Relaxed crystal structures

Ba2Bi2O2Se3 (C2/m), relaxed in PBE:
{"group": "C2/m", "cell": {"a": 14.169, "b": 4.228, "c": 9.996, "beta": 124.24}, "sites": [["Ba", "4i", 0.1, 0, 0.3934], ["Bi", "4i", 0.313, 0, 0.8634], ["O", "4i", 0.3131, 0, 0.6522], ["Se", "2a", 0, 0, 0], ["Se", "4i", 0.3603, 0, 0.27]]}

Bi2SiO5 (Cmc21), relaxed in PBE:
{"group": "Cmc2_1", "cell": {"a": 15.453, "b": 5.569, "c": 5.422}, "sites": [["Bi", "8b", 0.1663, 0.218, 0.25], ["Si", "4a", 0, 0.676, 0.3297], ["O", "8b", 0.0902, 0.8244, 0.3496], ["O", "8b", 0.2499, 0.5135, 0.5291], ["O", "4a", 0, 0.4781, 0.5649]]}

BiAsO4 (I41/a), relaxed in PBE:
{"group": "I4_1/a", "origin": 2, "cell": {"a": 5.148, "c": 11.881}, "sites": [["As", "4a", 0, 0.25, 0.125], ["Bi", "4b", 0, 0.25, 0.625], ["O", "16f", 0.1415, 0.0037, 0.2019]]}

BiAlO3 (R3c), relaxed in PBE:
{"group": "R3c", "cell": {"a": 5.424, "c": 13.484}, "sites": [["Bi", "6a", 0, 0, 0], ["Al", "6a", 0, 0, 0.2252], ["O", "18b", 0.549, 0.0105, 0.9632]]}

Bi4Si3O12 (P-43m), relaxed in PBE:
{"group": "P-43m", "cell": {"a": 8.143}, "sites": [["Bi", "4e", 0.2247, 0.2247, 0.2247], ["Si", "3c", 0, 0.5, 0.5], ["O", "12i", 0.385, 0.385, 0.1171]]}

Bi2Si3O9 (R3), relaxed in PBE:
{"group": "R3", "cell": {"a": 7.235, "c": 16.947}, "sites": [["Bi", "3a", 0, 0, 0.831], ["Bi", "3a", 0, 0, 0.5406], ["Si", "9b", 0.2696, 0.0745, 0.0217], ["O", "9b", 0.4182, 0.0953, 0.0964], ["O", "9b", 0.3879, 0.115, 0.9357], ["O", "9b", 0.7628, 0.9343, 0.0252]]}

Bi2Si2O7 (P-1), no spin, relaxed in PBE:
{"group": "P-1", "cell": {"a": 4.71, "b": 5.636, "c": 6.278, "alpha": 106.43, "beta": 100.63, "gamma": 93.02}, "sites": [["Bi", "2i", 0.4672, 0.685, 0.3001], ["Si", "2i", 0.0818, 0.7994, 0.778], ["O", "1a", 0, 0, 0], ["O", "2i", 0.2263, 0.3493, 0.3902], ["O", "2i", 0.2623, 0.5948, 0.8763], ["O", "2i", 0.2662, 0.9409, 0.6454]]}

Bi2O(SO4)2 (C2), relaxed in PBE:
{"group": "C2", "cell": {"a": 11.99, "b": 6.108, "c": 8.197, "beta": 132.71}, "sites": [["Bi", "4c", 0.0308, 0, 0.2548], ["S", "4c", 0.2368, 0.816, 0.7897], ["O", "2a", 0, 0.8533, 0], ["O", "4c", 0.112, 0.2937, 0.9771], ["O", "4c", 0.117, 0.7048, 0.7708], ["O", "4c", 0.1938, 0.0498, 0.729], ["O", "4c", 0.2467, 0.7134, 0.631]]}

Bi2O(SO4)2 (C2), no spin, relaxed in PBE:
{"group": "C2", "cell": {"a": 17.821, "b": 4.923, "c": 4.947, "beta": 103.29}, "sites": [["Bi", "4c", 0.116, 0, 0.0582], ["S", "4c", 0.1465, 0.4789, 0.6065], ["O", "2a", 0, 0.9352, 0], ["O", "4c", 0.0868, 0.3233, 0.719], ["O", "4c", 0.1306, 0.4342, 0.2965], ["O", "4c", 0.1325, 0.779, 0.6363], ["O", "4c", 0.2242, 0.394, 0.75]]}

Bi2O(SO4)2 (C2), relaxed in PBE:
{"group": "C2", "cell": {"a": 17.821, "b": 4.923, "c": 4.947, "beta": 103.29}, "sites": [["Bi", "4c", 0.116, 0, 0.0583], ["S", "4c", 0.1465, 0.4789, 0.6066], ["O", "2a", 0, 0.9351, 0], ["O", "4c", 0.0868, 0.3233, 0.719], ["O", "4c", 0.1306, 0.4343, 0.2965], ["O", "4c", 0.1325, 0.7789, 0.6364], ["O", "4c", 0.2242, 0.394, 0.75]]}

BiSbO4 (C2/c), relaxed in PBE:
{"group": "C2/c", "cell": {"a": 12.166, "b": 4.973, "c": 5.653, "beta": 103.47}, "sites": [["Sb", "4c", 0.25, 0.25, 0], ["Bi", "4e", 0, 0.2648, 0.25], ["O", "8f", 0.1859, 0.0197, 0.7018], ["O", "8f", 0.0964, 0.4098, 0.9608]]}
